Relaxed structures: Ca3V on amorphous HfO2

The learned potential PET-MAD made the oxide and the electrode by melting and quenching. DFT then relaxed the atoms toward forces of 0.1 eV/Å.

A periodic stack of oxide and electrode (Ca26Hf42O84V8), relaxed in r2SCAN:
160
Lattice="10.5 0 0 0 10.5 0 0 0 25.2224" pbc="T T T"
Hf 8.668 0.816 0.069
O 8.882 2.886 0.094
Hf 4.061 5.896 0.055
O 10.435 10.294 0.228
Hf 5.315 0.377 0.287
Hf 7.111 7.188 0.594
O 7.266 9.847 0.722
O 1.222 2.4 0.978
O 2.724 7.313 1.006
O 10.484 7.917 1.038
O 0.571 4.867 1.546
O 5.534 6.073 1.456
O 4.575 9.588 1.543
O 3.483 4.596 1.557
O 1.934 10.222 1.721
O 8.558 6.433 2.029
O 8.961 0.705 2.193
O 6.058 1.261 2.15
Hf 0.06 9.618 2.272
Hf 2.001 3.592 2.437
Hf 0.028 6.516 2.498
O 6.686 8.037 2.55
Hf 3.158 8.681 2.582
Hf 7.213 9.942 2.812
O 3.051 2.013 3.204
Hf 4.528 5.429 3.221
O 1.207 8.083 3.237
O 8.966 8.764 3.355
Hf 4.947 1.522 3.757
O 0.498 2.981 3.825
O 5.226 3.555 3.84
O 4.193 7.427 3.804
O 2.509 4.953 3.906
Hf 7.861 7.076 3.892
Hf 9.246 1.708 3.96
O 0.241 0.2 4.124
O 5.764 10.19 4.199
O 8.187 3.354 4.26
O 9.637 5.974 4.333
O 3.003 10.15 4.333
O 6.372 5.741 4.434
Hf 1.836 1.335 4.74
O 8.135 0.335 4.851
Hf 9.827 4.247 5.418
Hf 6.532 3.85 5.459
O 7.03 8.001 5.612
O 5.883 1.839 5.664
Hf 5.058 6.935 5.786
O 10.113 2.023 5.931
O 2.834 2.66 5.945
Hf 3.015 4.755 5.872
Hf 2.557 8.898 5.984
Hf 6.502 10.108 6.173
O 2.968 6.819 6.32
O 0.486 8.449 6.273
O 4.635 8.97 6.273
Hf 10.027 10.195 6.288
O 0.917 4.748 6.435
O 1.618 0.283 6.497
O 8.215 4.479 6.61
O 4.998 4.679 6.67
O 8.308 9.803 7.267
Ca 4.486 2.085 7.511
Ca 1.139 2.505 7.699
Ca 1.058 6.672 7.757
Ca 7.9 7.629 7.771
V 4.403 9.163 8.318
V 1.765 10.039 8.532
Ca 8.339 4.094 8.904
Ca 4.792 5.125 8.946
V 5.43 10.337 9.284
Ca 8.849 0.108 9.53
V 2.832 0.352 9.698
V 6.222 2.019 10.362
V 4.497 2.077 10.68
Ca 2.842 7.951 10.787
Ca 1.758 4 10.885
Ca 6.389 7.558 10.98
Ca 9.903 6.775 11.295
Ca 8.825 2.783 12.692
Ca 5.141 4.358 12.689
Ca 5.761 10.44 12.787
Ca 2.19 1.564 13.481
V 0.624 4.871 13.945
Ca 9.651 9.605 13.978
Ca 2.798 7.924 14.205
Ca 8 5.965 14.542
V 0.162 3.811 15.208
Ca 5.595 1.926 15.756
Ca 3.175 4.5 15.876
Ca 0.503 6.589 16.785
Ca 8.852 1.928 17.077
Ca 1.884 0.202 17.224
Ca 4.64 7.966 17.245
Ca 7.989 8.738 17.207
O 6.198 2.06 17.92
Ca 6.718 5.103 18.02
O 8.331 0.096 18.456
Hf 4.173 2.724 18.712
O 5.986 9.079 18.652
O 0.214 5.527 18.772
O 7.83 7.101 18.782
O 2.969 4.413 18.949
O 2.317 1.903 18.986
O 10.067 2.155 19.012
Hf 0.986 3.614 18.961
O 5.17 6.576 19.01
Hf 6.432 0.485 19.12
Hf 10.063 0.143 19.535
O 1.581 9.671 19.464
O 4.534 0.932 19.79
O 8.208 4.554 19.837
O 5.398 4.029 19.872
Hf 9.257 6.259 19.915
Hf 6.391 7.808 20.229
Hf 3.967 5.621 20.337
O 9.84 8.616 20.315
O 7.092 1.61 20.604
Hf 2.72 0.586 20.691
O 2.245 6.546 20.803
O 0.903 3.715 21.024
Hf 1.296 8.284 21.013
O 0.725 0.859 21.136
Hf 6.971 3.558 21.056
O 6.868 9.565 21.238
O 7.949 7.096 21.459
O 4.922 7.248 21.543
O 10.401 6.367 21.63
O 3.008 9.247 21.594
O 3.477 4.529 21.982
Hf 10.232 2.325 22.099
Hf 8.886 8.871 22.24
O 3.02 1.589 22.343
Hf 6.837 0.782 22.513
Hf 1.488 5.255 22.463
O 8.236 2.489 22.575
O 5.702 2.638 22.567
O 7.276 4.849 22.555
O 0.397 8.674 22.833
O 10.095 4.194 23.088
Hf 4.204 8.434 23.134
Hf 8.84 6.095 23.203
Hf 3.833 3.04 23.377
O 5.364 10.106 23.544
O 8.452 10.483 23.456
O 2.806 6.851 23.598
O 0.497 1.835 23.851
O 2.164 4.118 24.137
O 8.21 7.827 24.075
Hf 7.096 3.655 24.21
O 0.331 6.131 24.212
O 2.639 9.458 24.311
O 5.137 4.269 24.53
O 5.325 7.397 24.54
O 6.768 1.605 24.64
Hf 1.267 7.908 24.684
O 3.731 1.588 25.027
Hf 0.23 3.78 25.012
O 7.805 5.423 24.96
Hf 1.813 0.707 25.101

A periodic stack of oxide and electrode (Ca26Hf42O84V8), relaxed in r2SCAN:
160
Lattice="10.5 0 0 0 10.5 0 0 0 25.2784" pbc="T T T"
O 6.325 8.673 0.077
Hf 7.132 0.023 0.24
O 0.485 0.724 0.166
Hf 5.076 2.979 0.187
O 8.965 7.842 0.236
O 4.283 0.974 0.399
O 6.886 1.983 0.57
O 0.648 5.63 0.83
Hf 2.172 7.125 0.864
O 3.441 8.79 1.099
O 8.737 10.305 1.429
O 3.702 3.017 1.655
O 9.456 3.062 1.674
O 6.677 6.66 1.681
O 5.87 4.057 1.793
Hf 5.203 8.103 1.787
O 3.798 6.322 1.869
Hf 10.356 1.184 2.049
O 2.097 0.409 2.072
O 5.917 10.049 2.092
Hf 9.534 8.39 2.154
O 1.04 7.965 2.308
Hf 4.072 1.125 2.522
Hf 7.419 2.918 2.511
Hf 10.353 4.712 2.559
O 9.212 6.406 2.602
O 1.875 4.476 2.91
Hf 3.95 4.608 2.926
O 5.972 1.727 3.333
O 10.396 10.065 3.318
O 8.496 1.4 3.547
O 8.071 8.469 3.535
Hf 7.291 6.336 3.628
O 8.197 4.386 3.696
O 0.507 2.224 3.763
O 5.618 7.872 3.774
Hf 1.835 9.329 3.762
Hf 7.098 10.376 3.83
O 3.745 10.193 4.003
O 3.398 2.384 4.105
O 5.586 5.144 4.159
O 0.162 5.015 4.603
O 2.904 7.825 4.729
Hf 1.711 3.466 4.917
O 0.385 8.071 4.965
O 3.148 4.95 5.13
Hf 10.092 0.891 5.173
O 1.526 0.08 5.326
O 8.507 10.184 5.443
O 5.894 10.285 5.382
O 8.044 6.574 5.521
Hf 4.666 8.494 5.502
Hf 3.614 1.044 5.726
Hf 1.503 6.454 5.676
Hf 9.142 8.256 5.887
Hf 9.116 4.663 5.954
O 9.483 2.605 6.112
Hf 5.135 4.618 6.088
O 2.145 2.234 6.52
O 4.895 2.537 6.521
O 7.066 4.288 6.494
O 5.126 6.788 6.577
Ca 7.154 1.812 6.774
O 3.74 9.802 6.782
O 1.963 7.202 7.414
Ca 1.614 9.521 7.586
Ca 7.142 6.329 7.951
Ca 0.418 2.476 8.097
Ca 3.767 6.725 8.568
V 9.128 9.51 8.566
Ca 4.123 2.722 8.723
Ca 0.163 6.492 8.663
Ca 6.228 9.747 9.984
V 9.854 10.126 10.018
V 1.972 0.87 10.597
Ca 8.22 2.677 10.591
Ca 1.757 4.154 11.209
Ca 5.507 5.215 11.368
Ca 8.653 7.263 11.593
V 0.751 1.111 11.79
Ca 1.843 8.484 12.003
Ca 4.677 1.657 12.428
Ca 8.569 0.312 13.588
Ca 5.456 8.3 13.705
Ca 9.893 3.748 13.847
V 6.731 5.353 14.238
V 6.694 3.599 14.292
Ca 3.268 5.153 14.477
Ca 2.148 1.062 14.853
Ca 9.881 7.245 15.274
Ca 5.765 0.601 16.055
V 8.135 4.555 16.227
V 8.199 2.771 16.499
Ca 10.037 0.14 17.158
Ca 5.162 3.941 17.173
Ca 6.708 7.495 17.353
Ca 2.933 8.481 17.359
Ca 0.889 4.337 17.634
O 8.971 1.908 18.228
O 6.407 9.921 18.371
Hf 3.03 1.397 18.655
O 4.959 2.097 18.655
O 1.303 2.325 18.655
Hf 7.098 1.385 18.945
Hf 8.088 4.733 18.982
O 4.405 7.647 19.056
O 4.727 4.731 19.297
O 3.351 10.067 19.256
O 7.187 6.486 19.375
O 0.192 10.463 19.4
O 1.87 5.527 19.479
O 10 4.157 19.635
Hf 5.154 9.45 19.815
Hf 10.228 1.964 19.872
O 7.045 3.263 19.887
O 9.621 7.228 20.078
Hf 3.627 6.128 20.163
Hf 5.045 3.139 20.549
O 8.489 1.007 20.591
O 5.892 0.753 20.69
Hf 0.009 8.982 20.666
O 3.275 2.125 20.782
Hf 0.308 5.729 20.791
O 1.584 7.669 20.96
Hf 7.702 7.102 21.216
O 6.017 8.478 21.383
O 3.766 4.458 21.609
O 8.76 5.327 21.605
O 0.605 2.043 21.7
O 8.743 8.905 21.673
O 6.234 5.581 22.045
O 3.857 7.058 22.134
Hf 7.292 1.044 22.232
O 1.227 4.717 22.267
O 6.148 2.757 22.365
Hf 2.369 2.928 22.454
O 0.548 9.599 22.572
Hf 7.612 4.206 22.879
O 8.649 2.452 22.966
O 0.057 6.961 23.001
Hf 2.08 7.928 22.965
Hf 4.531 5.377 23.295
O 7.581 7.601 23.354
Hf 5.4 8.589 23.357
O 2.166 1.239 23.617
Hf 10.455 1.427 23.585
O 3.519 9.273 23.606
O 6.197 10.466 23.566
Hf 9.455 8.62 23.654
O 8.728 0.07 23.934
O 3.729 3.612 24.028
O 0.535 3.234 24.184
Hf 0.325 5.185 24.165
O 2.408 6.265 24.228
O 6.219 4.577 24.442
O 8.742 5.175 24.377
O 5.191 6.87 24.487
O 1.3 8.61 24.863
Hf 7.255 6.521 25.059
Hf 2.476 10.455 25.195

A periodic stack of oxide and electrode (Ca26Hf42O84V8), relaxed in r2SCAN:
160
Lattice="10.5 0 0 0 10.5 0 0 0 25.7241" pbc="T T T"
Hf 2.813 10.074 0.04
O 1.229 0.907 0.098
Hf 8.537 6.698 0.104
O 6.486 0.519 0.171
Hf 0.767 4.159 0.226
O 10.161 5.834 0.833
O 2.208 5.893 0.826
Hf 6.025 9.114 0.788
O 9.578 8.34 0.954
O 4.658 5.076 1.072
O 7.559 5.044 1.184
Hf 10.229 1.26 1.437
Hf 0.938 7.528 1.391
O 8.122 2.015 1.462
O 2.514 3.467 1.49
O 4.756 2.245 1.616
O 7.297 7.531 1.641
O 4.699 7.618 1.551
O 4.315 10.204 1.621
O 1.949 9.304 1.731
O 10.271 3.297 1.814
Hf 5.99 6.047 2.203
Hf 6.309 1.26 2.387
O 6.972 9.843 2.462
Hf 8.418 3.872 2.571
O 1.306 1.35 2.665
Hf 3.038 5.168 2.76
Hf 8.703 8.682 2.844
O 9.733 10.416 2.973
Hf 3.231 1.811 3.132
O 2.426 7.226 3.067
Hf 3.553 8.942 3.067
O 10.431 7.585 3.176
O 6.98 2.769 3.635
O 7.073 5.172 3.726
O 3.928 3.561 3.773
O 4.688 5.909 3.794
O 4.975 1.018 3.934
O 9.498 4.896 3.901
O 1.622 5.097 4.171
O 2.624 10.342 4.167
Hf 0.647 0.508 4.471
O 9.781 2.189 4.489
O 8.203 7.748 4.581
O 4.925 8.785 4.604
Hf 1.087 7.21 4.813
Hf 5.572 4 4.884
O 1.888 2.267 5
O 7.506 0.25 5.119
Hf 0.339 3.867 5.152
Hf 8.329 5.871 5.302
O 0.522 9.128 5.378
Hf 5.588 10.455 5.694
Hf 8.221 1.985 5.865
O 2.833 7.359 5.898
O 10.332 6.196 5.981
Hf 5.026 7.292 6.025
O 6.314 5.596 6.052
O 6.335 2.666 6.298
O 8.912 3.976 6.253
Ca 8.795 9.154 6.399
O 4.064 4.091 6.464
O 3.879 0.851 6.625
Hf 2.837 2.575 6.848
O 1.228 3.942 6.99
Ca 2.425 9.503 7.003
Ca 2.491 5.826 7.601
Ca 5.783 4.415 8.025
V 6.282 8.897 8.134
V 6.535 1.202 8.227
Ca 9.82 4.425 8.293
V 4.873 0.66 8.516
V 4.837 8.131 8.827
Ca 9.712 0.849 9.061
Ca 10.405 7.65 10.24
Ca 2.215 2.87 10.502
Ca 6.936 6.448 10.794
Ca 2.936 9.917 10.822
Ca 3.368 6.278 11.124
Ca 6.778 9.89 11.199
Ca 5.836 2.714 11.311
Ca 9.426 3.875 12.161
Ca 10.274 0.365 12.904
V 1.449 8.2 13.054
Ca 8.93 7.483 14.077
Ca 4.585 8.425 14.072
Ca 3.051 1.435 14.296
Ca 1.74 5.325 14.428
V 1.426 8.763 14.662
Ca 5.952 4.872 14.759
Ca 7.4 1.328 15.005
V 9.263 4.102 15.301
V 10.411 2.812 15.36
Ca 0.417 0.051 17.027
Ca 2.553 7.4 17.427
Ca 2.952 3.65 17.651
Ca 9.289 6.802 17.79
Ca 9.115 3.035 18.327
O 0.807 7.17 18.986
O 4.519 4.106 19.241
O 3.736 7.899 19.227
O 0.969 10.312 19.29
O 1.39 3.337 19.379
O 6.495 6.522 19.418
O 9.362 5.113 19.451
O 8.951 8.502 19.644
O 5.957 9.676 19.836
O 7.168 3.101 19.851
Hf 4.332 6.058 19.938
Hf 1.037 5.282 19.969
Hf 1.156 1.587 20.279
O 9.658 1.742 20.317
Hf 0.391 8.596 20.256
Hf 7.526 5.067 20.358
Hf 7.147 8.237 20.462
Hf 4.112 9.41 20.504
O 3.508 1.069 20.557
Hf 4.94 2.834 20.726
O 2.787 5.547 21.097
O 2.149 8.895 21.425
Hf 8.061 2.145 21.505
O 5.145 7.71 21.465
O 5.678 4.729 21.559
O 7.993 6.559 21.649
O 0.537 4.485 21.801
O 0.273 7.13 21.756
O 6.144 1.773 21.903
O 3.599 3.097 22.243
O 8.25 4.014 22.168
O 1.345 1.644 22.283
O 7.364 9.145 22.35
O 4.499 9.992 22.496
Hf 9.583 5.707 22.805
O 10.36 9.787 22.806
Hf 3.355 1.113 22.851
Hf 2.277 4.69 22.982
Hf 1.35 8.28 23.232
O 8.619 1.226 23.256
Hf 5.638 8.511 23.279
O 2.709 6.676 23.509
Hf 6.205 4.829 23.551
O 2.104 10.221 23.788
Hf 8.704 9.393 23.872
Hf 0.289 1.123 23.981
O 5.544 6.652 24.135
O 9.65 7.561 24.08
O 0.551 5.213 24.162
O 8.025 5.506 24.246
O 4.137 4.731 24.311
O 2.112 3.276 24.607
O 6.269 3.176 24.713
O 3.871 1.302 24.821
O 7.166 8.467 24.924
O 4.438 8.8 24.994
Hf 7.769 1.843 25.109
O 9.88 2.677 25.092
Hf 3.754 6.665 25.292
O 1.893 8.189 25.286
O 9.301 0.176 25.374
Hf 3.974 3.166 25.686

A periodic stack of oxide and electrode (Ca26Hf42O84V8), relaxed in r2SCAN:
160
Lattice="10.5 0 0 0 10.5 0 0 0 25.6916" pbc="T T T"
O 9.364 0.441 0.044
O 4.644 0.436 0.189
O 8.78 8.518 0.183
Hf 3.121 1.866 0.272
Hf 5.721 4.536 0.251
O 1.123 1.523 0.431
Hf 3.461 7.123 0.561
Hf 7.417 7.156 0.906
O 7.083 0.005 1.139
O 9.329 6.092 1.236
O 5.446 7.883 1.19
O 8.776 3.027 1.251
O 1.733 6.315 1.394
O 4.22 5.54 1.602
O 0.576 9.62 1.574
O 3.136 8.79 1.651
O 2.831 3.071 1.915
O 6.911 5.434 1.939
Hf 9.059 9.633 1.95
Hf 5.059 9.797 1.863
O 5.594 3.213 2.015
Hf 7.247 1.917 2.114
O 3.367 0.678 2.438
Hf 9.042 4.657 2.731
O 7.732 8.264 2.67
Hf 2.409 4.861 2.761
O 0.411 3.895 2.887
Hf 1.911 9.957 3.029
O 8.736 0.749 3.073
O 5.859 0.993 3.302
Hf 5.386 5.06 3.415
Hf 4.114 2.436 3.53
O 7.744 3.285 3.591
O 10.05 8.869 3.807
O 5.05 9.143 3.806
O 0.846 0.896 4.085
O 8.754 6.046 4.107
O 3.571 5.993 4.186
O 0.996 5.997 4.542
O 2.514 3.534 4.58
Hf 7.733 7.672 4.598
O 2.313 8.661 4.553
Hf 0.485 2.909 4.67
O 5.958 6.752 4.828
O 5.456 3.646 4.871
Hf 9.526 0.084 4.967
Hf 4.163 7.841 5.085
Hf 5.729 0.102 5.218
O 4.061 1.202 5.238
O 7.692 9.674 5.192
Hf 0.549 7.85 5.355
Hf 7.606 3.165 5.62
O 9.33 1.901 5.67
Hf 2.383 5.285 5.942
O 9.106 7.455 6.136
Hf 9.623 5.324 6.175
O 6.646 1.498 6.414
O 0.77 3.964 6.409
O 7.554 5.037 6.355
O 4.984 9.156 6.448
O 0.186 9.646 6.351
O 3.588 6.755 6.72
Ca 4.515 2.562 6.977
O 0.961 6.559 6.983
Ca 5.701 5.942 7.277
Ca 1.227 10.364 8.117
Ca 8.003 1.347 8.396
V 8.142 4.519 8.415
Ca 9.014 7.736 8.402
Ca 0.934 3.517 8.636
Ca 4.898 9.574 8.684
Ca 2.311 6.873 8.864
V 6.814 4.006 9.509
V 4.166 4.254 9.695
V 4.41 2.561 10.265
Ca 6.199 6.752 11.091
Ca 1.99 0.995 11.472
Ca 9.159 4.438 11.513
Ca 6.425 0.631 11.763
Ca 9.973 8.699 11.808
V 5.603 3.855 11.913
Ca 2.585 4.805 12.357
Ca 3.338 8.387 13.411
V 5.142 5.35 14.278
Ca 4.097 2.211 14.472
Ca 7.602 2.818 14.588
Ca 6.797 8.481 14.81
Ca 0.227 6.407 14.895
Ca 0.386 0.331 15.068
V 3.876 5.867 15.341
V 8.478 0.768 16.97
Ca 9.494 3.869 17.425
Ca 2.465 3.905 17.493
Ca 2.463 8.164 17.555
Ca 8.835 8.317 17.784
Ca 5.561 0.408 17.943
Ca 5.902 4.294 17.954
O 9.427 1.673 18.269
O 0.551 8.691 18.955
Hf 0.135 0.219 19.06
O 7.966 4.092 19.157
O 5.896 2.319 19.367
O 3.732 3.996 19.468
O 3.835 0.572 19.608
Hf 7.885 2.099 19.618
O 3.582 7.953 19.636
O 1.75 5.721 19.839
O 5.843 5.747 19.831
O 6.155 9.494 19.844
O 8.6 7.488 20.019
Hf 3.856 5.987 20.083
Hf 0.238 7.058 20.156
O 8.852 10.405 20.272
Hf 0.946 3.809 20.518
Hf 4.282 2.345 20.58
Hf 7.707 5.597 20.621
Hf 4.295 9.495 20.705
O 9.852 2.63 20.832
O 9.829 5.312 20.962
O 0.761 0.374 21.067
O 2.326 2.493 21.228
Hf 7.498 8.919 21.179
O 7.476 1.637 21.591
O 0.775 7.689 21.851
Hf 9.488 0.93 22.029
O 7.093 7.019 22.023
O 3.652 6.247 22.1
O 4.249 0.822 22.202
O 4.907 3.421 22.344
O 7.727 4.411 22.289
O 5.56 8.947 22.292
O 2.895 9.3 22.312
Hf 2.138 0.871 22.549
O 1.263 4.496 22.487
O 8.434 9.78 22.843
Hf 9.762 4.593 23.027
Hf 6.718 2.76 23.115
Hf 2.257 7.508 23.118
Hf 3.212 4.282 23.545
O 0.326 0.517 23.553
O 9.103 2.514 23.595
Hf 5.78 7.067 23.576
O 9.703 6.326 23.83
O 6.378 0.824 23.936
O 2.393 2.444 23.914
Hf 4.669 10.064 23.909
O 4.737 5.525 24.368
O 3.971 8.055 24.373
O 2.675 0.036 24.545
O 2.262 5.915 24.544
O 6.362 8.713 24.65
Hf 7.749 10.084 24.747
O 1.154 8.138 24.819
O 6.862 3.249 25.033
O 0.107 4.278 25.033
O 6.945 6.119 24.987
O 4.1 3.443 25.268
Hf 0.833 10.081 25.272
Hf 9.963 2.461 25.488
Hf 0.276 6.28 25.525

A periodic stack of oxide and electrode (Ca26Hf42O84V8), relaxed in r2SCAN:
160
Lattice="10.5 0 0 0 10.5 0 0 0 25.2809" pbc="T T T"
Hf 5.235 4.158 0.057
Hf 0.719 1.484 0.255
Hf 9.949 9.011 0.283
O 7.373 5.346 0.686
Hf 7.259 1.375 0.848
O 9.099 2.448 0.767
O 5.135 2.121 0.983
O 8.534 7.759 1.062
O 10.1 4.885 1.189
O 0.812 10.199 1.237
O 8.584 10.329 1.343
O 2.234 5.502 1.351
O 0.588 7.766 1.602
O 3.478 9.567 1.625
O 6.208 7.528 1.722
O 6.058 10.326 1.696
O 0.873 2.424 2.047
O 5.123 4.593 2.117
Hf 6.698 5.753 2.547
Hf 0.793 5.911 2.496
Hf 7.603 8.962 2.47
Hf 9.445 3.322 2.599
O 7.085 2.423 2.738
Hf 1.787 9.101 2.657
O 3.477 1.318 2.988
Hf 4.977 2.741 3.056
Hf 4.725 10.13 3.283
O 8.285 4.781 3.397
O 1.157 0.153 3.779
O 9.195 1.754 3.83
Hf 1.787 2.226 3.777
O 0.524 4.204 3.797
O 1.321 7.362 4.008
O 3.462 8.815 4.083
O 9.068 8.966 4.126
O 6.355 9.284 4.076
O 3.39 3.489 4.224
O 7.016 6.808 4.27
O 5.491 1.228 4.516
Hf 7.396 2.054 4.863
O 6.007 3.862 4.873
Hf 10.02 0.282 5.053
O 0.711 2.042 5.533
Hf 7.622 5.259 5.543
Hf 3.025 7.349 5.503
Hf 0.037 7.86 5.649
Hf 7.382 8.355 5.66
O 9.572 5.879 5.75
O 8.133 0.491 5.906
O 8.569 3.383 5.937
Hf 4.085 3.953 6.074
Hf 0.076 4.064 6.22
O 4.198 5.94 6.439
O 0.654 9.851 6.42
O 2.101 4.048 6.584
O 1.406 6.747 6.707
O 8.99 8.428 6.899
Ca 4.774 0.098 6.957
O 6.269 9.005 7.118
O 4.146 2.32 7.21
V 1.879 8.764 7.282
Ca 1.792 1.698 7.543
V 8.262 3.303 8.027
Ca 5.506 7.024 8.094
Ca 8.214 10.236 8.146
Ca 9.161 6.647 8.301
Ca 2.138 5.515 8.436
V 9.692 3.57 9.008
Ca 5.088 2.694 9.27
V 7.349 5.02 10.097
Ca 1.652 9.036 10.509
V 7.196 6.511 10.963
Ca 1.559 2.314 11.093
Ca 5.392 9.544 11.203
Ca 8.104 1.769 11.256
Ca 10.406 5.542 11.602
Ca 4.107 5.669 11.759
Ca 8.919 8.606 12.959
Ca 7.425 4.574 13.422
Ca 4.036 1.782 13.887
V 7.054 0.445 14.222
Ca 10.301 1.602 14.302
Ca 2.084 8.839 14.391
Ca 5.722 7.835 14.49
V 6.912 1.939 15.034
Ca 1.685 4.985 15.039
Ca 5.25 4.492 16.614
Ca 8.908 6.141 16.937
Ca 8.909 9.577 16.901
Ca 5.441 0.001 17.23
V 1.602 2.713 17.15
Ca 8.861 2.567 17.276
Ca 2.874 6.975 17.979
O 6.666 5.965 18.063
O 0.616 6.565 18.27
O 7.192 9.689 18.498
O 8.97 4.438 18.646
O 8.838 7.671 18.636
O 2.549 1.613 18.669
O 5.272 3.531 18.82
Hf 0.538 4.588 18.817
O 9.975 10.059 19.005
O 7.453 1.898 19.148
Hf 3.171 3.435 19.22
O 4.819 7.974 19.184
O 2.02 8.722 19.239
Hf 0.704 1.3 19.273
Hf 6.911 7.747 19.27
O 4.729 0.296 19.439
Hf 7.132 4.474 19.357
Hf 0.127 8.066 19.614
O 2.487 5.296 19.787
Hf 8.254 0.179 20.038
Hf 5.601 1.914 20.156
Hf 3.751 9.217 20.231
O 0.825 3.186 20.35
O 7.093 6.104 20.612
O 9.735 1.28 21
O 7.59 8.935 20.989
O 3.933 2.566 21.122
O 0.226 6.446 21.137
O 6.67 3.606 21.22
O 6.802 0.847 21.551
O 10.336 8.878 21.583
Hf 2.207 5.945 21.686
O 4.267 6.156 21.807
O 2.533 8.178 21.799
O 4.81 9.32 21.947
Hf 0.207 2.626 22.204
Hf 6.091 5.511 22.313
O 1.715 1.247 22.431
O 1.924 4.106 22.544
Hf 9.591 7.18 22.791
Hf 6.679 9.562 22.812
O 6.204 7.498 22.867
Hf 1.241 9.672 22.873
Hf 6.873 2.346 23.025
O 8.81 3.094 22.994
Hf 3.365 2.475 23.121
O 5.32 3.767 23.243
Hf 4.099 7.799 23.318
O 7.886 5.777 23.502
O 4.868 1.214 23.566
O 2.539 6.428 23.745
O 10.336 5.606 23.858
O 8.295 8.489 23.868
O 0.399 8.12 23.981
O 2.954 9.384 24.073
O 10.428 0.16 24.17
O 7.3 0.642 24.164
O 0.48 3.19 24.386
O 5.191 6.086 24.568
O 5.492 8.993 24.585
Hf 8.949 4.299 24.742
O 3.333 3.799 24.782
Hf 1.673 4.971 24.759
O 2.609 1.349 24.944
O 7.033 3.156 24.916
Hf 6.912 7.225 24.973
Hf 4.19 0.069 25.251

A periodic stack of oxide and electrode (Ca26Hf42O84V8), relaxed in r2SCAN:
160
Lattice="10.5 0 0 0 10.5 0 0 0 25.5772" pbc="T T T"
O 3.911 3.618 0.036
Hf 8.199 5.557 0.039
O 9.63 0.196 0.074
Hf 2.866 1.903 0.317
O 1.716 5.473 0.303
Hf 6.159 2.968 0.583
Hf 5.345 10.29 0.745
O 8.125 3.652 0.84
Hf 5.615 6.915 0.917
O 4.059 8.696 0.988
O 1.208 8.256 1.146
O 6.758 8.818 1.095
O 9.798 5.637 1.236
O 3.727 6.336 1.42
O 9.237 8.35 1.436
O 1.919 0.458 1.521
O 4.64 1.631 1.519
Hf 10.246 3.647 1.677
O 1.846 3.026 1.8
Hf 10.427 10.025 1.796
O 7.324 6.206 1.939
O 5.335 4.244 2.189
Hf 3.274 4.556 2.163
O 10.114 1.642 2.265
Hf 0.292 6.918 2.442
O 6.948 2.272 2.685
O 5.465 10.177 2.834
Hf 7.642 8.273 2.931
O 5.525 7.53 2.969
O 8.557 10.182 2.994
O 0.791 4.984 3.123
Hf 3.91 8.733 3.123
Hf 1.828 1.441 3.343
Hf 7.026 4.482 3.356
O 8.934 3.7 3.534
Hf 5.285 1.578 3.65
O 2.141 7.711 3.564
O 3.473 2.736 3.692
Hf 8.661 1.529 3.82
O 9.348 7.311 3.779
O 0.691 10.179 3.787
O 3.256 5.292 4.038
O 3.358 0.153 4.116
O 0.515 2.315 4.588
O 5.824 3.544 4.791
O 7.183 5.879 4.792
O 7.124 8.502 4.946
O 6.841 1.074 4.953
Hf 0.421 4.282 5.073
O 4.298 8.397 5.16
Hf 3.861 3.913 5.422
Hf 2.578 7.036 5.476
O 9.168 0.656 5.667
O 0.68 6.396 5.734
Hf 8.868 6.613 5.83
Hf 0.366 10.022 5.772
Hf 5.829 7.041 5.901
Hf 3.835 10.253 6.147
O 4.099 1.923 6.2
O 9.351 4.624 6.211
O 1.995 3.898 6.252
O 4.182 5.805 6.294
Hf 7.624 9.914 6.254
O 9.468 8.619 6.394
O 1.87 0.355 6.741
Ca 6.212 2.254 6.942
O 5.706 10.316 6.927
V 0.68 7.736 7.464
O 5.503 7.58 7.787
V 2.003 8.897 7.789
Ca 2.308 2.278 7.88
V 7.381 7.053 8.281
Ca 9.358 4.521 8.479
V 8.656 8.305 8.473
Ca 3.978 6.136 8.635
Ca 5.601 9.484 9.034
Ca 9.743 0.562 9.825
Ca 0.407 7.567 10.747
Ca 6.506 2.424 10.927
Ca 7.171 5.95 11.401
Ca 2.682 1.023 11.529
Ca 3.849 8.099 12.02
Ca 0.129 3.683 12.081
Ca 7.57 9.283 12.167
V 10.415 10.35 13.305
V 9.174 1.052 13.436
Ca 3.724 4.544 13.588
Ca 5.453 0.874 14.185
Ca 7.774 3.807 14.567
Ca 9.439 7.32 14.692
Ca 5.909 7.357 15.221
Ca 2.338 8.612 15.35
Ca 1.137 1.823 15.587
V 8.413 10.268 15.727
V 7.703 9.173 16.889
Ca 0.894 5.191 17.159
Ca 5.114 0.164 17.415
Ca 4.948 4.163 17.484
Ca 8.2 2.773 18.069
O 10.015 6.467 18.449
Hf 7.947 6.506 18.563
O 6.929 4.658 18.71
O 7.99 8.54 18.839
Ca 10.209 9.456 18.882
Ca 4.144 7.316 19.081
Hf 1.012 2.407 19.276
O 1.568 0.45 19.353
O 1.341 4.476 19.428
O 4.837 9.761 19.445
O 4.348 4.953 19.558
O 9.6 2.202 19.8
O 6.293 6.994 19.936
Hf 3.359 0.454 20.296
Hf 0.307 6.139 20.296
O 2.753 2.483 20.447
Hf 6.716 9.158 20.418
Hf 6.097 4.969 20.646
O 8.75 5.719 20.565
O 8.789 10.198 20.622
O 2.369 6.564 20.721
O 0.048 8.043 20.896
Hf 3.032 4.453 21.013
O 7.409 3.359 21.151
Hf 8.343 1.544 21.349
O 2.555 9.444 21.444
O 6.517 0.568 21.464
O 5.002 8.511 21.851
O 0.351 4.924 21.978
O 7.639 8.295 22.034
O 4.49 6.036 22.129
O 4.04 0.906 22.235
Hf 8.765 4.604 22.222
Hf 9.576 9.121 22.225
Hf 3.115 7.635 22.297
O 9.413 2.699 22.707
O 6.85 5.464 22.657
O 0.44 0.11 22.801
O 2.787 4.181 23.124
Hf 6.126 7.403 23.116
Hf 2.508 0.069 23.243
O 8.375 0.405 23.326
Hf 5.808 0.828 23.373
O 1.806 6.679 23.639
Hf 4.757 4.55 23.717
O 5.863 2.782 23.989
Hf 1.025 4.872 24.038
O 9.407 5.298 24.037
O 9.488 8.392 24.044
O 2.779 8.842 24.043
Hf 10.113 1.469 24.156
O 6.154 9.438 24.198
O 1.691 1.591 24.317
O 4.558 6.807 24.52
O 4.071 0.598 24.779
O 7.258 7.236 24.902
Hf 8.137 9.301 25.09
O 0.087 3.23 25.258
O 6.172 4.974 25.392
O 6.77 0.998 25.55
Hf 2.582 7.348 25.521
